Relaxed structures from a DFT study of the Σ9 (221)[1-10] symmetric tilt grain boundary in diamond-cubic C

They can include metastable forms and reference structures, such as a clean host or a free molecule. Learned potentials proposed many of the starting structures, and made any amorphous part.

One form of the boundary (C68), relaxed in r2SCAN:
68
Lattice="2.5173 0 0 0 7.552 0 0 0 20.3086" pbc="T T T"
C 0.629 4.412 0.153
C 1.888 3.568 0.446
C 1.888 6.495 0.705
C 0.629 5.662 1.043
C 0.629 1.052 1.277
C 1.888 0.216 1.548
C 1.888 3.141 1.936
C 0.629 2.289 2.209
C 0.629 5.243 2.578
C 1.888 4.4 2.868
C 1.888 7.356 2.977
C 0.629 6.569 3.366
C 0.629 1.805 3.693
C 1.888 0.977 3.933
C 1.888 3.871 4.318
C 0.629 3.007 4.578
C 0.629 6.783 4.939
C 1.888 0.095 5.198
C 1.888 4.753 5.584
C 0.629 5.581 5.823
C 0.629 2.793 6.151
C 1.888 3.58 6.539
C 1.888 0.624 6.649
C 0.629 1.467 6.938
C 0.629 6.065 7.307
C 1.888 6.917 7.58
C 1.888 3.992 7.969
C 0.629 4.828 8.239
C 0.629 1.886 8.473
C 1.888 2.719 8.811
C 1.888 7.344 9.07
C 0.629 0.636 9.363
C 0.629 5.246 9.699
C 1.888 6.082 9.972
C 1.888 3.14 10.307
C 0.629 3.984 10.601
C 0.629 1.057 10.859
C 1.888 1.89 11.197
C 1.888 6.5 11.431
C 0.629 7.336 11.702
C 0.629 4.411 12.091
C 1.888 5.263 12.363
C 1.888 2.309 12.733
C 0.629 3.152 13.022
C 0.629 0.196 13.131
C 1.888 0.983 13.52
C 1.888 5.747 13.848
C 0.629 6.575 14.087
C 0.629 3.681 14.472
C 1.888 4.545 14.732
C 1.888 0.769 15.093
C 0.629 7.457 15.353
C 0.629 2.799 15.738
C 1.888 1.971 15.977
C 1.888 4.759 16.305
C 0.629 3.972 16.693
C 0.629 6.928 16.803
C 1.888 6.085 17.092
C 1.888 1.487 17.462
C 0.629 0.635 17.734
C 0.629 3.56 18.123
C 1.888 2.724 18.394
C 1.888 5.666 18.627
C 0.629 4.833 18.966
C 0.629 0.208 19.224
C 1.888 6.916 19.517
C 1.888 2.306 19.853
C 0.629 1.47 20.126

The cleaved cell (C68), relaxed in r2SCAN:
68
Lattice="2.5173 0 0 0 7.552 0 0 0 33.3086" pbc="T T F"
C 0.632 6.876 6.495
C 1.891 0.024 6.552
C 0.632 5.473 6.859
C 1.891 1.342 7.144
C 1.891 4.875 7.213
C 0.632 1.896 7.563
C 1.891 3.914 8.372
C 0.632 3.03 8.541
C 0.632 6.914 9.306
C 1.891 0.018 9.521
C 1.891 4.75 9.687
C 0.632 5.567 9.906
C 0.632 2.796 10.234
C 1.891 3.579 10.621
C 1.891 0.702 10.834
C 0.632 1.517 11.098
C 0.632 6.078 11.453
C 1.891 6.931 11.74
C 1.891 3.999 12.078
C 0.632 4.834 12.36
C 0.632 1.921 12.622
C 1.891 2.746 12.953
C 1.891 7.361 13.22
C 0.632 0.657 13.506
C 0.632 5.258 13.832
C 1.891 6.094 14.111
C 1.891 3.164 14.448
C 0.632 4.003 14.742
C 0.632 1.076 15
C 1.891 1.91 15.337
C 1.891 6.514 15.57
C 0.632 7.352 15.84
C 0.632 4.429 16.232
C 1.891 5.28 16.505
C 1.891 2.328 16.874
C 0.632 3.17 17.165
C 0.632 0.213 17.269
C 1.891 0.999 17.657
C 1.891 5.765 17.988
C 0.632 6.593 18.225
C 0.632 3.704 18.617
C 1.891 4.566 18.876
C 1.891 0.786 19.23
C 0.632 7.471 19.489
C 0.632 2.822 19.881
C 1.891 1.994 20.108
C 1.891 4.778 20.452
C 0.632 3.998 20.847
C 0.632 6.936 20.945
C 1.891 6.09 21.234
C 1.891 1.509 21.585
C 0.632 0.661 21.837
C 0.632 3.586 22.287
C 1.891 2.749 22.522
C 1.891 5.667 22.839
C 0.632 4.836 23.189
C 0.632 0.204 23.378
C 1.891 6.97 23.527
C 1.891 2.277 23.983
C 0.632 1.484 24.124
C 0.632 4.35 24.755
C 1.891 3.481 24.979
C 0.632 5.514 25.73
C 1.891 6.095 26.109
C 1.891 2.638 26.264
C 0.632 1.997 26.559
C 1.891 7.42 26.702
C 0.632 0.562 26.813

The cleaved cell (C68), relaxed in r2SCAN:
68
Lattice="2.5173 0 0 0 7.552 0 0 0 33.3086" pbc="T T F"
C 0.632 4.338 6.495
C 1.891 3.644 6.607
C 0.632 5.773 6.75
C 1.891 6.414 7.045
C 1.891 2.319 7.199
C 0.632 1.738 7.579
C 1.891 7.257 8.329
C 0.632 0.574 8.553
C 0.632 5.26 9.185
C 1.891 6.053 9.326
C 1.891 3.194 9.781
C 0.632 3.98 9.93
C 0.632 1.06 10.119
C 1.891 1.891 10.47
C 1.891 6.525 10.786
C 0.632 7.362 11.022
C 0.632 4.437 11.472
C 1.891 5.285 11.724
C 1.891 2.314 12.074
C 0.632 3.16 12.363
C 0.632 0.222 12.462
C 1.891 1.002 12.857
C 1.891 5.77 13.201
C 0.632 6.598 13.427
C 0.632 3.695 13.819
C 1.891 4.562 14.079
C 1.891 0.79 14.433
C 0.632 7.48 14.692
C 0.632 2.817 15.084
C 1.891 1.989 15.32
C 1.891 4.775 15.651
C 0.632 3.988 16.04
C 0.632 6.946 16.144
C 1.891 6.104 16.434
C 1.891 1.504 16.803
C 0.632 0.653 17.076
C 0.632 3.576 17.469
C 1.891 2.738 17.738
C 1.891 5.686 17.971
C 0.632 4.852 18.309
C 0.632 0.227 18.567
C 1.891 6.94 18.861
C 1.891 2.318 19.198
C 0.632 1.482 19.477
C 0.632 4.433 19.803
C 1.891 3.585 20.089
C 1.891 6.522 20.356
C 0.632 5.697 20.686
C 0.632 1.058 20.948
C 1.891 0.223 21.231
C 1.891 3.155 21.569
C 0.632 2.302 21.855
C 0.632 5.292 22.21
C 1.891 4.478 22.475
C 1.891 7.355 22.688
C 0.632 6.571 23.074
C 0.632 1.791 23.403
C 1.891 0.974 23.621
C 1.891 3.794 23.788
C 0.632 3.138 24.003
C 0.632 6.806 24.768
C 1.891 0.138 24.936
C 0.632 5.672 25.746
C 1.891 1.099 26.096
C 1.891 5.118 26.164
C 0.632 1.697 26.449
C 0.632 3.1 26.813
C 1.891 3.8 26.757
